Relaxed structures from a DFT study of these cases:
- an O vacancy with added H near the interface of amorphous HfO2 on amorphous In3GaZn2O8
- an O vacancy near the interface of amorphous HfO2 on amorphous In3GaZn2O8

They can include metastable forms and reference structures, such as a clean host or a free molecule. Learned potentials proposed many of the starting structures, and made any amorphous part.

A periodic cell (Ga10HHf40In30O159Zn20, net moment 1 μB), relaxed in r2SCAN:
260
Lattice="11 0 0 0 11 0 0 0 26.6804" pbc="T T T"
O 4.348 5.699 0.33
In 1.735 9.246 0.31
O 5.083 10.95 0.481
Ga 0.808 4.074 0.743
O 3.491 8.23 0.718
O 10.452 5.348 0.849
In 9.595 1.817 0.957
Zn 5.056 1.828 1.073
O 0.44 7.714 1.102
O 6.971 5.266 1.417
Zn 6.899 7.365 1.433
O 8.851 7.322 1.536
O 7.41 9.645 1.475
In 9.614 9.367 1.815
O 0.525 2.602 1.875
O 0.697 10.164 1.916
O 1.917 5.018 2
In 4.845 9.485 1.986
In 1.798 0.946 2.136
In 3.663 6.46 2.119
In 8.863 5.248 2.311
Zn 7.236 0.354 2.39
O 3.532 2.149 2.369
Ga 0.752 6.448 2.436
O 9.237 0.381 2.476
O 6.357 2.204 2.538
Zn 5.928 4.078 2.5
O 9.087 3.179 2.721
O 5.39 7.577 2.748
O 3.128 10.391 2.955
Zn 3.006 3.754 3.332
O 2.143 7.308 3.322
O 4.571 4.984 3.485
O 10.513 5.848 3.649
O 5.785 10.642 3.572
Zn 4.314 0.894 3.755
In 1.57 9.217 3.794
Zn 7.752 2.402 3.947
In 10.935 3.429 3.946
O 10.284 9.039 3.894
O 0.697 1.293 4.192
O 7.873 5.608 4.201
In 9.982 0.092 4.529
In 5.766 6.562 4.654
In 9.248 7.348 4.694
O 8.023 0.656 4.925
O 1.829 3.798 4.871
O 7.279 8.049 4.934
O 3.538 1.401 5.393
In 6.659 9.906 5.363
O 7.032 3.072 5.632
O 9.76 3.683 5.639
Ga 8.056 4.644 5.824
O 3.881 6.876 5.755
O 1.896 9.15 5.857
In 1.566 1.485 6.149
In 2.588 5.257 6.181
O 6.29 5.452 6.333
O 4.761 9.709 6.406
O 10.777 0.12 6.513
O 9.886 8.007 6.565
Ga 3.423 8.421 6.614
Ga 4.241 0.447 6.795
Zn 5.451 3.561 6.764
In 7.625 1.432 6.915
Zn 0.325 9.227 6.969
O 7.512 10.364 7.227
O 5.56 1.559 7.395
O 3.753 4.117 7.432
O 8.764 5.371 7.435
O 0.969 5.602 7.401
In 10.531 4.049 7.642
O 2.722 0.481 7.818
O 0.833 2.378 7.938
Ga 9.091 7.128 7.919
O 9.071 2.333 8.06
Zn 6.461 6.036 8.122
O 2.964 8.122 8.443
In 10.342 0.604 8.528
O 6.334 4.046 8.724
O 7.499 7.606 8.761
Zn 1.335 6.697 8.941
O 0.531 9.755 8.904
In 7.012 9.713 9.101
Zn 2.123 2.111 9.348
O 10.329 7.029 9.289
Zn 5.366 1.332 9.371
In 4.343 4.463 9.427
In 2.645 10.047 9.372
O 4.886 10.402 9.646
O 7.237 1.18 9.699
In 8.007 3.32 9.665
O 5.313 6.404 9.723
O 10.013 4.266 9.82
O 9.064 10.006 9.758
O 3.989 2.493 9.94
O 2.671 5.621 10.094
Ga 10.506 8.767 10.271
O 10.383 1.221 10.496
In 3.686 7.433 10.491
O 2.276 0.563 10.729
Ga 9.716 5.915 10.783
O 1.25 7.787 10.757
In 6.909 7.113 11.031
O 7.895 5.277 11.093
In 8.486 0.54 11.217
O 1.61 3.053 11.191
O 6.61 9.171 11.216
O 9.119 7.64 11.382
In 10.575 3.038 11.575
Ga 5.063 10.17 11.594
O 3.431 9.159 11.65
Zn 0.705 0.352 11.777
O 8.46 2.687 11.765
In 3.513 1.97 11.965
In 2.036 4.918 11.962
O 10.825 9.633 12.096
O 3.972 4.073 12.236
O 5.403 0.94 12.288
O 10.761 5.266 12.254
O 5.127 6.835 12.464
Zn 7.638 4.118 12.62
In 1.508 8.446 12.717
O 10.814 1.487 13.111
In 9.008 8.845 13.069
O 8.093 10.809 13.106
Ga 4.861 5.223 13.296
O 2.079 6.483 13.488
O 2.577 0.983 13.591
O 5.143 9.901 13.701
O 6.398 4.382 13.919
O 7.549 7.681 13.933
Zn 5.69 8.062 13.894
O 1.217 3.869 13.998
Hf 6.297 0.467 14.231
O 10.57 7.675 14.16
Hf 0.212 5.552 14.295
Zn 3.338 10.375 14.355
Zn 9.662 0.691 14.533
Hf 1.134 1.958 14.687
O 2.187 8.784 14.752
O 4.162 5.319 15.05
O 5.16 1.985 15.125
H 10.651 8.025 15.063
O 9.412 5.245 15.163
O 8.008 0.506 15.443
Zn 7.938 6.599 15.406
Hf 3.042 7.017 15.449
O 0.398 10.959 15.418
O 10.301 2.42 15.519
O 4.824 7.988 15.675
Hf 5.676 3.95 15.843
O 1.274 6.051 15.998
O 2.387 2.35 16.243
O 5.789 10.784 16.194
O 3.067 10.736 16.311
O 7.378 2.874 16.441
Hf 9.224 3.726 16.53
O 6.696 5.537 16.482
Hf 1.327 9.811 16.693
Hf 4.292 1.209 16.878
O 7.654 7.945 16.986
Hf 5.798 8.938 17.178
Hf 7.738 0.932 17.348
O 10.754 8.228 17.299
O 4.498 3.451 17.392
O 2.542 7.843 17.379
O 0.143 4.166 17.559
O 9.454 10.737 17.697
Hf 2.036 3.335 17.917
Hf 0.854 6.57 17.941
O 8.739 4.879 18.11
O 9.218 2.176 18.208
O 5.898 1.299 18.325
Hf 9.009 8.829 18.323
Hf 7.07 6.07 18.401
O 5.344 7.434 18.48
O 4.496 9.918 18.52
O 7.204 10.039 18.495
O 1.253 10.711 18.49
O 3.321 1.851 18.693
O 2.233 5.178 18.808
O 0.86 2.191 19.115
Hf 10.467 0.606 19.255
O 5.999 4.794 19.327
Hf 10.098 3.751 19.446
Hf 5.206 3.01 19.489
O 8.356 7.261 19.515
Hf 3.663 8.184 19.451
O 10.715 5.903 19.564
O 1.508 7.698 19.73
O 10.05 9.478 19.957
Hf 5.888 10.729 20.042
Hf 2.478 0.694 20.145
O 6.818 2.435 20.495
O 8.662 4.546 20.633
O 4.501 1.052 20.743
O 9.804 1.998 20.688
O 3.632 6.605 20.728
O 2.692 9.724 20.74
Hf 1.554 5.757 20.767
O 5.071 9.065 20.921
O 0.595 0.202 21.024
O 4.251 3.712 21.149
O 0.468 4.013 21.069
Hf 9.299 6.359 21.18
Hf 0.681 9.092 21.229
O 7.353 10.644 21.346
O 2.264 1.943 21.744
O 0.128 6.986 21.901
Hf 7.532 3.477 21.984
Hf 0.263 2.137 22.148
O 8.036 7.612 22.103
Hf 4.427 5.503 22.284
O 6.43 5.186 22.373
O 2.274 5.629 22.614
Hf 3.904 9.128 22.641
Hf 4.142 2.158 22.68
Hf 8.202 9.533 22.674
O 1.967 8.569 22.828
O 10.224 9.394 22.781
O 8.874 5.333 23.029
O 4.162 0.037 23.111
O 6.203 2.355 23.203
O 8.952 2.594 23.24
O 4.832 7.364 23.276
O 4.055 4.045 23.643
O 0.579 0.676 23.732
O 0.463 3.262 23.821
Hf 7.264 6.582 23.82
Hf 1.359 6.89 23.899
O 8.628 10.923 24.217
O 7.266 8.649 24.254
O 3.22 1.847 24.566
Hf 9.739 4.203 24.557
Hf 7.527 1.684 24.659
Hf 10.497 10.232 24.725
O 3.78 9.177 24.842
O 6.13 0.184 24.885
O 10.935 5.901 24.896
O 5.759 5.771 24.99
O 2.81 6.301 25.079
O 0.59 8.495 25.245
Hf 4.115 0.11 25.27
Hf 1.174 1.861 25.307
O 8.011 3.517 25.415
O 8.427 6.235 25.445
Hf 3.85 4.276 25.62
Hf 4.504 7.361 25.625
Hf 7.259 9.899 26.098
O 10.833 0.529 26.212
O 10.57 3.076 26.16
O 9.269 9.136 26.194
O 5.287 3.091 26.324
O 2.138 3.51 26.275
Zn 6.732 4.633 26.311
Hf 10.025 7.105 26.365
O 2.373 0.283 26.458
O 6.077 8.245 26.538
O 7.927 0.959 26.59

A periodic cell (Ga10HHf40In30O159Zn20, charge +1), relaxed in r2SCAN:
260
Lattice="11 0 0 0 11 0 0 0 26.6804" pbc="T T T"
O 4.366 5.709 0.34
In 1.746 9.252 0.31
O 5.103 10.957 0.496
Ga 0.829 4.076 0.749
O 3.497 8.236 0.728
O 10.487 5.365 0.878
In 9.615 1.821 0.959
Zn 5.077 1.834 1.076
O 0.439 7.739 1.117
O 6.99 5.27 1.424
Zn 6.913 7.37 1.441
O 7.437 9.647 1.484
O 8.864 7.325 1.554
In 9.633 9.371 1.816
O 0.549 2.606 1.887
O 0.714 10.174 1.927
O 1.934 5.019 2.01
In 4.858 9.485 1.985
In 1.829 0.947 2.109
In 3.671 6.465 2.125
In 8.877 5.252 2.319
Zn 7.249 0.362 2.378
O 3.553 2.15 2.376
Ga 0.755 6.447 2.429
O 9.255 0.387 2.48
O 6.383 2.214 2.536
Zn 5.936 4.082 2.492
O 9.11 3.183 2.727
O 5.399 7.58 2.757
O 3.142 10.394 2.958
Zn 3.021 3.755 3.334
O 2.144 7.31 3.321
O 4.585 4.984 3.486
O 5.799 10.647 3.567
O 10.525 5.857 3.659
Zn 4.323 0.889 3.761
In 1.581 9.22 3.784
Zn 7.765 2.406 3.949
In 10.954 3.421 3.945
O 10.296 9.047 3.9
O 0.712 1.285 4.193
O 7.888 5.608 4.209
In 9.991 0.099 4.526
In 5.78 6.561 4.656
In 9.261 7.348 4.692
O 8.033 0.655 4.923
O 1.84 3.798 4.868
O 7.295 8.052 4.924
O 3.55 1.407 5.397
In 6.666 9.905 5.357
O 7.043 3.07 5.635
O 9.773 3.67 5.634
Ga 8.067 4.639 5.826
O 3.888 6.874 5.751
O 1.901 9.157 5.846
In 1.577 1.475 6.148
In 2.599 5.253 6.184
O 6.3 5.451 6.335
O 4.767 9.708 6.399
O 10.781 0.113 6.507
O 9.896 7.995 6.565
Ga 3.427 8.421 6.605
Ga 4.254 0.447 6.796
Zn 5.463 3.559 6.773
In 7.634 1.425 6.912
Zn 0.329 9.222 6.962
O 7.516 10.357 7.226
O 5.572 1.557 7.401
O 3.764 4.12 7.441
O 8.778 5.359 7.436
O 0.98 5.593 7.405
In 10.542 4.039 7.639
O 2.734 0.479 7.818
O 0.842 2.368 7.937
Ga 9.103 7.116 7.921
O 9.078 2.326 8.06
Zn 6.461 6.037 8.122
O 2.971 8.12 8.439
In 10.353 0.604 8.525
O 6.341 4.05 8.735
O 7.512 7.597 8.768
Zn 1.345 6.69 8.941
O 0.535 9.754 8.896
In 7.023 9.709 9.102
Zn 2.136 2.101 9.346
O 10.341 7.023 9.292
Zn 5.376 1.321 9.375
In 4.348 4.459 9.438
In 2.65 10.043 9.364
O 7.247 1.169 9.706
In 8.016 3.314 9.663
O 5.315 6.409 9.726
O 4.891 10.39 9.653
O 10.018 4.258 9.822
O 9.071 9.999 9.77
O 4 2.485 9.941
O 2.678 5.624 10.111
Ga 10.517 8.765 10.265
O 10.394 1.216 10.496
In 3.691 7.436 10.485
O 2.289 0.548 10.732
O 1.265 7.804 10.75
Ga 9.726 5.906 10.784
In 6.921 7.106 11.023
O 7.904 5.274 11.099
In 8.502 0.537 11.221
O 1.623 3.042 11.188
O 6.616 9.158 11.215
O 9.131 7.634 11.382
In 10.587 3.033 11.574
Ga 5.074 10.161 11.601
O 3.447 9.141 11.659
Zn 0.716 0.356 11.779
O 8.47 2.682 11.767
In 3.529 1.964 11.963
In 2.047 4.9 11.973
O 10.839 9.63 12.1
O 3.993 4.073 12.226
O 5.418 0.933 12.285
O 10.774 5.26 12.25
O 5.158 6.832 12.466
Zn 7.643 4.107 12.62
In 1.514 8.434 12.715
O 10.824 1.486 13.112
In 9.025 8.839 13.059
O 8.119 10.786 13.104
Ga 4.874 5.221 13.295
O 2.091 6.478 13.474
O 2.591 0.976 13.585
O 5.16 9.898 13.694
O 6.413 4.388 13.918
Zn 5.709 8.06 13.899
O 1.234 3.866 13.987
O 7.574 7.706 13.954
Hf 6.311 0.466 14.238
O 10.582 7.681 14.155
Hf 0.226 5.547 14.296
Zn 3.362 10.378 14.364
Zn 9.682 0.706 14.55
Hf 1.154 1.954 14.69
O 2.209 8.787 14.718
O 4.174 5.324 15.042
O 5.175 1.985 15.121
H 10.668 8.024 15.06
O 9.423 5.248 15.159
O 8.024 0.509 15.437
Zn 7.956 6.605 15.419
Hf 3.056 7.027 15.442
O 0.413 10.956 15.412
O 10.325 2.431 15.521
O 4.839 7.991 15.672
Hf 5.691 3.953 15.845
O 1.286 6.059 15.99
O 2.402 2.352 16.243
O 5.8 10.783 16.186
O 3.079 10.736 16.309
O 7.394 2.876 16.434
Hf 9.238 3.732 16.534
O 6.708 5.54 16.483
Hf 1.34 9.813 16.706
Hf 4.305 1.212 16.88
O 7.667 7.948 16.99
Hf 5.811 8.94 17.183
Hf 7.753 0.938 17.349
O 10.765 8.232 17.297
O 4.513 3.452 17.39
O 2.544 7.86 17.362
O 0.158 4.177 17.559
O 9.468 10.743 17.698
Hf 2.049 3.34 17.919
Hf 0.867 6.572 17.94
O 8.752 4.886 18.111
O 9.23 2.183 18.207
O 5.913 1.303 18.322
Hf 9.022 8.834 18.328
Hf 7.082 6.074 18.405
O 5.353 7.436 18.479
O 4.51 9.924 18.521
O 7.217 10.044 18.494
O 1.265 10.72 18.49
O 3.335 1.854 18.694
O 2.248 5.185 18.806
O 0.872 2.198 19.116
Hf 10.478 0.614 19.259
O 6.014 4.795 19.331
Hf 5.219 3.012 19.492
Hf 10.113 3.759 19.45
O 8.366 7.267 19.521
Hf 3.68 8.191 19.461
O 10.73 5.91 19.566
O 1.526 7.703 19.726
O 10.066 9.483 19.959
Hf 5.902 10.734 20.046
Hf 2.491 0.701 20.15
O 6.83 2.431 20.498
O 8.676 4.554 20.64
O 4.513 1.056 20.747
O 9.816 2.007 20.691
O 3.647 6.609 20.734
O 2.703 9.731 20.745
Hf 1.569 5.764 20.77
O 5.08 9.069 20.923
O 0.607 0.21 21.027
O 0.484 4.018 21.073
O 4.269 3.716 21.157
Hf 9.311 6.367 21.183
Hf 0.695 9.098 21.233
O 7.364 10.644 21.351
O 2.279 1.949 21.75
O 0.142 6.994 21.903
Hf 7.543 3.478 21.984
Hf 0.277 2.143 22.149
O 8.047 7.619 22.112
Hf 4.442 5.506 22.29
O 6.446 5.19 22.382
O 2.288 5.634 22.62
Hf 3.915 9.134 22.648
Hf 4.157 2.162 22.687
Hf 8.212 9.537 22.684
O 1.979 8.575 22.835
O 10.235 9.402 22.788
O 8.892 5.345 23.039
O 4.182 0.041 23.121
O 6.218 2.359 23.212
O 8.963 2.601 23.246
O 4.843 7.372 23.286
O 0.595 0.681 23.738
O 4.068 4.048 23.651
O 0.475 3.266 23.83
Hf 7.28 6.585 23.826
Hf 1.374 6.895 23.903
O 8.639 10.927 24.231
O 7.281 8.651 24.27
O 3.231 1.846 24.574
Hf 9.751 4.21 24.559
Hf 7.54 1.692 24.667
Hf 10.513 10.241 24.726
O 6.143 0.191 24.9
O 10.948 5.909 24.909
O 3.785 9.185 24.855
O 5.772 5.779 24.998
O 2.823 6.308 25.09
Hf 4.133 0.116 25.28
Hf 1.19 1.873 25.308
O 0.606 8.505 25.254
O 8.033 3.518 25.43
O 8.439 6.238 25.462
Hf 3.868 4.286 25.628
Hf 4.517 7.369 25.629
Hf 7.276 9.902 26.106
O 10.854 0.539 26.22
O 10.59 3.092 26.176
O 9.288 9.142 26.207
O 5.305 3.103 26.335
O 2.161 3.512 26.285
Zn 6.753 4.644 26.314
Hf 10.038 7.111 26.371
O 2.394 0.294 26.491
O 7.942 0.964 26.606
O 6.08 8.261 26.559

A periodic cell (Ga10HHf40In30O159Zn20, charge +1), relaxed in r2SCAN:
260
Lattice="11 0 0 0 11 0 0 0 26.6804" pbc="T T T"
O 4.35 5.719 0.338
In 1.736 9.257 0.311
O 5.101 10.959 0.489
Ga 0.818 4.082 0.748
O 3.488 8.243 0.726
O 10.475 5.369 0.873
In 9.607 1.823 0.958
Zn 5.078 1.835 1.075
O 0.427 7.742 1.115
O 6.984 5.266 1.42
Zn 6.9 7.366 1.442
O 8.851 7.326 1.55
O 7.428 9.658 1.488
In 9.624 9.368 1.819
O 0.541 2.607 1.881
O 0.706 10.177 1.928
O 1.923 5.021 2.013
In 4.855 9.486 1.983
In 1.825 0.951 2.102
In 3.664 6.468 2.128
In 8.87 5.252 2.321
Zn 7.247 0.36 2.406
O 3.549 2.154 2.375
Ga 0.747 6.452 2.43
O 9.252 0.386 2.477
O 6.375 2.21 2.545
Zn 5.931 4.079 2.49
O 9.105 3.182 2.728
O 5.392 7.579 2.761
O 3.136 10.398 2.951
Zn 3.015 3.759 3.336
O 2.137 7.318 3.313
O 4.582 4.983 3.482
O 5.787 10.641 3.576
O 10.517 5.855 3.658
Zn 4.318 0.893 3.76
In 1.579 9.225 3.786
In 10.954 3.42 3.949
O 10.289 9.039 3.903
Zn 7.762 2.414 3.958
O 0.706 1.28 4.189
O 7.881 5.593 4.215
In 9.986 0.094 4.522
In 5.773 6.546 4.664
In 9.256 7.339 4.703
O 8.026 0.644 4.916
O 1.843 3.792 4.875
O 7.289 8.039 4.923
O 3.543 1.39 5.402
In 6.659 9.89 5.361
O 9.766 3.645 5.635
O 7.037 3.057 5.652
Ga 8.062 4.626 5.836
O 3.88 6.852 5.756
O 1.903 9.149 5.848
In 1.569 1.444 6.145
In 2.615 5.217 6.222
O 6.3 5.441 6.351
O 4.765 9.687 6.407
O 10.774 0.089 6.503
O 9.898 7.961 6.582
Ga 3.423 8.4 6.612
Ga 4.252 0.429 6.795
Zn 5.469 3.546 6.825
In 7.644 1.404 6.908
Zn 0.326 9.197 6.959
O 7.524 10.334 7.225
O 5.581 1.528 7.398
O 8.782 5.327 7.446
O 0.979 5.563 7.417
O 3.78 4.121 7.507
In 10.54 4.012 7.642
O 2.735 0.459 7.823
O 0.834 2.337 7.93
Ga 9.12 7.074 7.945
O 9.079 2.295 8.078
Zn 6.455 6.019 8.14
O 2.973 8.099 8.447
In 10.358 0.573 8.529
O 6.349 4.029 8.768
O 7.528 7.565 8.786
O 0.536 9.729 8.891
Zn 1.357 6.663 8.952
In 7.033 9.673 9.1
Zn 2.16 2.081 9.314
O 10.354 6.967 9.319
Zn 5.399 1.269 9.365
In 2.648 10.018 9.369
In 4.371 4.441 9.526
O 7.263 1.107 9.717
In 8.014 3.267 9.689
O 5.327 6.406 9.744
O 4.894 10.348 9.669
O 10.016 4.222 9.833
O 9.084 9.944 9.777
O 4.024 2.433 9.908
O 2.686 5.644 10.132
Ga 10.527 8.723 10.267
O 10.403 1.148 10.516
In 3.711 7.443 10.516
O 2.302 0.52 10.74
Ga 9.732 5.841 10.835
O 1.258 7.822 10.757
In 6.938 7.083 11.042
O 1.658 3.041 11.112
O 7.903 5.23 11.138
In 8.505 0.458 11.236
O 6.649 9.155 11.228
O 9.151 7.574 11.395
In 10.62 2.984 11.535
Ga 5.093 10.144 11.617
O 3.469 9.123 11.718
Zn 0.74 0.301 11.782
O 8.486 2.614 11.78
In 3.554 1.97 11.926
In 2.093 4.88 11.988
O 4.119 4.094 12.075
O 10.827 9.608 12.158
O 5.468 0.944 12.285
O 10.751 5.12 12.331
O 5.187 6.833 12.468
Zn 7.654 4.034 12.645
In 1.447 8.332 12.757
O 10.876 1.489 13.128
In 9.065 8.721 13.099
O 8.201 10.711 13.162
Ga 4.906 5.206 13.269
O 2.154 6.457 13.481
O 2.662 0.997 13.57
O 5.195 9.939 13.713
O 1.632 3.835 13.828
O 6.423 4.358 13.939
Zn 5.674 8.079 13.901
O 7.532 7.719 13.968
O 10.632 7.491 14.101
Hf 6.34 0.539 14.219
Zn 3.366 10.345 14.323
Zn 9.713 0.549 14.379
Hf 0.188 5.21 14.402
Hf 1.249 2.019 14.626
O 2.131 8.814 14.741
O 4.184 5.336 15.006
H 10.727 7.802 15.016
O 5.172 1.997 15.152
O 10.616 3.256 15.171
O 8.106 0.886 15.342
O 9.34 5.407 15.295
Hf 3.015 7.003 15.403
O 0.369 0.13 15.468
Zn 7.905 6.668 15.468
O 4.78 8.03 15.665
Hf 5.667 3.999 15.872
O 1.297 5.976 15.992
O 5.957 10.826 16.183
O 2.378 2.329 16.278
O 3.105 10.727 16.274
O 7.353 2.988 16.541
O 6.602 5.625 16.519
Hf 9.222 3.809 16.568
Hf 1.325 9.845 16.668
Hf 4.293 1.217 16.893
O 7.63 8.003 16.995
Hf 5.776 8.97 17.169
Hf 7.73 0.976 17.296
O 2.499 7.87 17.343
O 10.75 8.259 17.277
O 4.454 3.49 17.397
O 0.154 4.205 17.628
O 9.426 10.767 17.657
Hf 2.066 3.368 17.935
Hf 0.844 6.587 17.921
O 9.306 2.207 18.099
O 8.744 4.966 18.093
O 5.907 1.337 18.311
Hf 9 8.861 18.322
Hf 7.037 6.121 18.426
O 5.332 7.483 18.49
O 4.486 9.976 18.492
O 7.2 10.07 18.513
O 1.264 10.732 18.458
O 3.343 1.869 18.698
O 2.24 5.221 18.819
O 0.901 2.206 19.132
Hf 10.48 0.629 19.219
O 5.99 4.825 19.347
Hf 5.21 3.033 19.493
Hf 10.118 3.788 19.462
O 8.348 7.307 19.526
Hf 3.645 8.23 19.452
O 10.715 5.941 19.575
O 1.501 7.734 19.724
O 10.06 9.53 19.932
Hf 5.901 10.761 20.044
Hf 2.48 0.733 20.154
O 6.829 2.456 20.487
O 9.8 2.02 20.642
O 8.652 4.579 20.618
O 4.505 1.086 20.75
O 3.626 6.657 20.737
O 2.683 9.759 20.737
Hf 1.553 5.801 20.764
O 5.059 9.103 20.905
O 0.589 0.234 21.01
O 0.464 4.038 21.074
O 4.25 3.735 21.152
Hf 9.294 6.388 21.18
Hf 0.676 9.123 21.227
O 7.336 10.671 21.377
O 2.26 1.966 21.76
O 0.123 7.018 21.906
Hf 7.532 3.502 21.982
Hf 0.248 2.151 22.139
O 8.03 7.634 22.116
Hf 4.423 5.526 22.28
O 6.428 5.207 22.38
O 2.274 5.652 22.613
Hf 3.905 9.148 22.64
Hf 4.144 2.179 22.685
Hf 8.192 9.552 22.692
O 1.966 8.595 22.827
O 10.217 9.421 22.778
O 8.874 5.348 23.027
O 4.166 0.055 23.118
O 6.21 2.376 23.201
O 8.966 2.607 23.22
O 4.838 7.387 23.279
O 4.059 4.067 23.647
O 0.577 0.693 23.729
O 0.467 3.275 23.82
Hf 7.263 6.597 23.825
Hf 1.363 6.913 23.899
O 8.631 10.938 24.232
O 7.265 8.663 24.277
Hf 9.746 4.22 24.549
O 3.223 1.861 24.574
Hf 7.533 1.697 24.654
Hf 10.502 10.25 24.725
O 3.777 9.195 24.849
O 6.133 0.205 24.893
O 10.938 5.92 24.901
O 5.761 5.792 25.001
O 2.813 6.323 25.083
Hf 4.122 0.126 25.276
Hf 1.178 1.885 25.299
O 0.596 8.515 25.251
O 8.018 3.531 25.4
O 8.429 6.245 25.454
Hf 3.858 4.297 25.625
Hf 4.506 7.38 25.631
Hf 7.261 9.917 26.113
O 10.848 0.546 26.214
O 10.575 3.098 26.168
O 9.276 9.15 26.206
O 5.292 3.113 26.339
O 2.146 3.525 26.277
Zn 6.745 4.647 26.308
Hf 10.024 7.117 26.369
O 2.386 0.301 26.488
O 7.934 0.981 26.596
O 6.069 8.27 26.567
